Relaxed structures: RuAl(110) on C-ended WC(0001) (tungsten carbide structure)

The metal film is strained to fit the substrate, and the learned potential PET-MAD placed it. DFT then relaxed the substrate's upper half and the film's two nearest planes, with the rest of the film rigid.

The substrate's slab alone (30 C and 30 W atoms), relaxed in r2SCAN+rVV10:
60
Lattice="0 5.0345 0 -14.5335 0 0 0 0 25.9596" pbc="T T F"
W -13.08 2.517 5.5
W -10.174 2.517 5.5
W -7.267 2.517 5.5
W -4.36 2.517 5.5
W -1.454 2.517 5.5
W -11.627 5.034 5.5
W -8.72 5.034 5.5
W -5.814 5.034 5.5
W -2.907 5.034 5.5
W 0 5.034 5.5
C -11.627 1.678 6.859
C -8.72 1.678 6.859
C -5.814 1.678 6.859
C -2.907 1.678 6.859
C 0 1.678 6.859
C -13.08 4.195 6.859
C -10.174 4.195 6.859
C -7.267 4.195 6.859
C -4.36 4.195 6.859
C -1.454 4.195 6.859
W -11.627 0 8.296
W -8.72 0 8.296
W -5.813 0 8.296
W -2.907 0 8.296
W 0 0 8.296
W -13.08 2.517 8.296
W -10.173 2.517 8.296
W -7.267 2.517 8.296
W -4.36 2.517 8.296
W -1.453 2.517 8.296
C -11.627 1.678 9.665
C -8.72 1.678 9.665
C -5.814 1.678 9.665
C -2.907 1.678 9.665
C 0 1.678 9.665
C -13.08 4.196 9.665
C -10.174 4.196 9.665
C -7.267 4.196 9.665
C -4.36 4.196 9.665
C -1.454 4.196 9.665
W -13.081 2.517 11.188
W -10.174 2.517 11.188
W -7.267 2.517 11.188
W -4.36 2.517 11.188
W -1.454 2.517 11.188
W -11.627 5.034 11.188
W -8.721 5.034 11.188
W -5.814 5.034 11.188
W -2.907 5.034 11.188
W 0 5.034 11.188
C -11.628 1.673 12.275
C -8.721 1.673 12.275
C -5.815 1.673 12.275
C -2.908 1.673 12.275
C -0.001 1.673 12.275
C -13.081 4.191 12.275
C -10.175 4.191 12.275
C -7.268 4.191 12.275
C -4.361 4.191 12.275
C -1.455 4.191 12.275

The strained film alone (24 Al and 24 Ru atoms), relaxed in r2SCAN+rVV10:
48
Lattice="0 5.0345 0 -14.5335 0 0 0 0 25.9596" pbc="T T F"
Ru -9.073 0.143 14.497
Ru -1.806 0.143 14.497
Al -11.495 0.982 14.51
Al -4.228 0.982 14.51
Ru -13.917 1.821 14.497
Ru -6.651 1.821 14.497
Al -9.073 2.66 14.51
Al -1.806 2.66 14.51
Ru -11.495 3.499 14.497
Ru -4.228 3.499 14.497
Al -13.917 4.338 14.51
Al -6.651 4.338 14.51
Ru -12.706 0.142 16.619
Ru -5.439 0.142 16.619
Al -7.862 0.981 16.619
Al -0.595 0.982 16.619
Ru -10.284 1.821 16.619
Ru -3.017 1.821 16.619
Al -12.706 2.66 16.619
Al -5.439 2.66 16.619
Ru -7.862 3.499 16.619
Ru -0.595 3.499 16.619
Al -10.284 4.338 16.619
Al -3.017 4.338 16.619
Ru -9.073 0.143 18.721
Ru -1.806 0.143 18.721
Al -11.495 0.982 18.721
Al -4.229 0.982 18.721
Ru -13.918 1.821 18.721
Ru -6.651 1.821 18.721
Al -9.073 2.66 18.721
Al -1.806 2.66 18.721
Ru -11.495 3.499 18.721
Ru -4.229 3.499 18.721
Al -13.918 4.338 18.721
Al -6.651 4.338 18.721
Ru -12.706 0.143 20.826
Ru -5.44 0.143 20.826
Al -7.862 0.982 20.826
Al -0.595 0.982 20.826
Ru -10.284 1.821 20.826
Ru -3.017 1.821 20.826
Al -12.706 2.66 20.826
Al -5.44 2.66 20.826
Ru -7.862 3.499 20.826
Ru -0.595 3.499 20.826
Al -10.284 4.338 20.826
Al -3.017 4.338 20.826
